Relaxed crystal structures

Hf3Nb2Ga3 (P63/mcm), relaxed in PBE:
{"group": "P6_3/mcm", "cell": {"a": 7.936, "c": 5.462}, "sites": [["Hf", "6g", 0.2464, 0, 0.25], ["Nb", "4d", "1/3", "2/3", 0], ["Ga", "6g", 0.6029, 0, 0.25]]}

Nb5Si3 (P63/mcm), relaxed in PBE:
{"group": "P6_3/mcm", "cell": {"a": 7.572, "c": 5.274}, "sites": [["Nb", "6g", 0.2502, 0, 0.25], ["Nb", "4d", "1/3", "2/3", 0], ["Si", "6g", 0.607, 0, 0.25]]}

Ta5Si3 (P63/mcm), relaxed in PBE:
{"group": "P6_3/mcm", "cell": {"a": 7.525, "c": 5.271}, "sites": [["Ta", "6g", 0.245, 0, 0.25], ["Ta", "4d", "1/3", "2/3", 0], ["Si", "6g", 0.6042, 0, 0.25]]}

V5Si3 (P63/mcm), relaxed in PBE:
{"group": "P6_3/mcm", "cell": {"a": 7.115, "c": 4.835}, "sites": [["V", "6g", 0.2444, 0, 0.25], ["V", "4d", "1/3", "2/3", 0], ["Si", "6g", 0.6044, 0, 0.25]]}

Ta3V2Si3 (P63/mcm), relaxed in PBE:
{"group": "P6_3/mcm", "cell": {"a": 7.387, "c": 4.991}, "sites": [["Ta", "6g", 0.2417, 0, 0.25], ["V", "4d", "1/3", "2/3", 0], ["Si", "6g", 0.5957, 0, 0.25]]}

Fe5Si3 (P63/mcm), relaxed in PBE:
{"group": "P6_3/mcm", "cell": {"a": 6.699, "c": 4.678}, "sites": [["Fe", "6g", 0.239, 0, 0.25], ["Fe", "4d", "1/3", "2/3", 0], ["Si", "6g", 0.6047, 0, 0.25]]}

Ta3Fe2Si3 (P63/mcm), relaxed in PBE:
{"group": "P6_3/mcm", "cell": {"a": 7.243, "c": 4.957}, "sites": [["Ta", "6g", 0.2377, 0, 0.25], ["Fe", "4d", "1/3", "2/3", 0], ["Si", "6g", 0.5889, 0, 0.25]]}

Ta3W2Si3 (P63/mcm), relaxed in PBE:
{"group": "P6_3/mcm", "cell": {"a": 7.443, "c": 5.17}, "sites": [["Ta", "6g", 0.24, 0, 0.25], ["W", "4d", "1/3", "2/3", 0], ["Si", "6g", 0.6001, 0, 0.25]]}

Fe3Co2Si3 (P63/mcm), relaxed in PBE:
{"group": "P6_3/mcm", "cell": {"a": 6.62, "c": 4.74}, "sites": [["Fe", "6g", 0.241, 0, 0.25], ["Co", "4d", "1/3", "2/3", 0], ["Si", "6g", 0.602, 0, 0.25]]}

Ti5Si3 (P63/mcm), relaxed in PBE:
{"group": "P6_3/mcm", "cell": {"a": 7.47, "c": 5.13}, "sites": [["Ti", "6g", 0.2504, 0, 0.25], ["Ti", "4d", "1/3", "2/3", 0], ["Si", "6g", 0.6082, 0, 0.25]]}

Ta3V2B3 (P63/mcm), relaxed in PBE:
{"group": "P6_3/mcm", "cell": {"a": 6.85, "c": 4.781}, "sites": [["Ta", "6g", 0.2662, 0, 0.25], ["V", "4d", "1/3", "2/3", 0], ["B", "6g", 0.6128, 0, 0.25]]}

Ta4VSi3 (I4/mcm), no spin, relaxed in PBE:
{"group": "I4/mcm", "cell": {"a": 9.948, "c": 4.967}, "sites": [["Ta", "16k", 0.0782, 0.2203, 0], ["V", "4b", 0, 0.5, 0.25], ["Si", "4a", 0, 0, 0.25], ["Si", "8h", 0.1582, 0.6582, 0]]}

Ta4VSi3 (I4/mcm), no spin, relaxed in PBE:
{"group": "I4/mcm", "cell": {"a": 6.409, "c": 12.013}, "sites": [["Ta", "16l", 0.1651, 0.6651, 0.15], ["V", "4c", 0, 0, 0], ["Si", "4a", 0, 0, 0.25], ["Si", "8h", 0.3662, 0.8662, 0]]}
